Relaxed structures: F-43m CdS(110) on F-43m TiNiSn(110)

1 cell of CdS(110) on 1 of TiNiSn(110), with [1-10] along [1-10]; the film is strained by +0.5% and +0.5% in the plane and −0.5% along its normal. The learned potential PET-MAD placed the film on the substrate, for up to three pairs of terminations. DFT then relaxed up to 6 Å on each side of the interface, with the rest of the substrate held and the rest of the film rigid, and the same atoms of each slab alone.

The interface (11 Cd, 11 Ni, 11 S, 11 Sn and 11 Ti atoms), relaxed in r2SCAN+rVV10:
55
Lattice="4.1671 0 0 0 5.8931 0 0 0 57.6" pbc="T T F"
Sn 0.001 2.871 7.009
Ni 2.085 4.353 7.284
Ti 0.001 5.792 7.296
Ni 0 1.463 9.232
Ti 2.086 2.945 9.2
Sn 2.084 0.012 9.271
Ti 0.001 0.003 11.329
Sn 0 2.948 11.308
Ni 2.084 4.418 11.326
Sn 2.084 0 13.392
Ni 0 1.473 13.392
Ti 2.084 2.947 13.392
Ti 0 0 15.476
Sn 0 2.947 15.476
Ni 2.084 4.42 15.476
Sn 2.084 0 17.559
Ni 0 1.473 17.559
Ti 2.084 2.947 17.559
Ti 0 0 19.643
Sn 0 2.947 19.643
Ni 2.084 4.42 19.643
Sn 2.084 0 21.726
Ni 0 1.473 21.726
Ti 2.084 2.947 21.726
Ti 4.162 0.001 23.806
Sn 0.002 2.945 23.804
Ni 2.083 4.424 23.814
Sn 2.068 0.016 25.89
Ni 4.158 1.466 25.884
Ti 2.094 2.966 25.874
Sn 0.041 2.998 27.905
Ni 2.106 4.467 27.945
Ti 4.126 0.09 28.076
Cd 2.227 2.367 29.749
S 1.796 5.756 29.738
S 3.018 3.209 32.014
Cd 0.93 4.694 31.963
S 0.844 0.264 34.017
Cd 2.923 1.703 34.032
S 2.933 3.204 36.076
Cd 0.85 4.66 36.078
S 0.849 0.258 38.137
Cd 2.933 1.714 38.139
S 2.933 3.204 40.198
Cd 0.85 4.66 40.2
S 0.849 0.258 42.259
Cd 2.933 1.714 42.261
S 2.933 3.204 44.32
Cd 0.85 4.66 44.322
Cd 2.934 1.672 46.322
S 0.851 0.215 46.41
S 2.936 3.184 48.379
Cd 0.853 4.632 48.541
Cd 2.936 1.275 49.98
S 0.853 0.133 50.62

The strained slab of F-43m CdS(110) alone (11 Cd and 11 S atoms), relaxed in r2SCAN+rVV10:
22
Lattice="4.1671 0 0 0 5.8931 0 0 0 34.56" pbc="T T F"
S 0.858 0.149 6.859
Cd 2.941 1.288 7.499
Cd 0.857 4.642 8.94
S 2.94 3.193 9.101
S 0.855 0.225 11.071
Cd 2.939 1.681 11.156
S 2.938 3.214 13.157
Cd 0.855 4.67 13.158
S 0.854 0.267 15.218
Cd 2.938 1.723 15.22
S 2.938 3.214 17.279
Cd 0.855 4.67 17.28
S 0.854 0.267 19.34
Cd 2.938 1.723 19.342
S 2.938 3.214 21.401
Cd 0.855 4.67 21.403
Cd 2.939 1.682 23.403
S 0.856 0.225 23.491
S 2.94 3.193 25.46
Cd 0.858 4.642 25.621
Cd 2.941 1.284 27.06
S 0.858 0.143 27.701
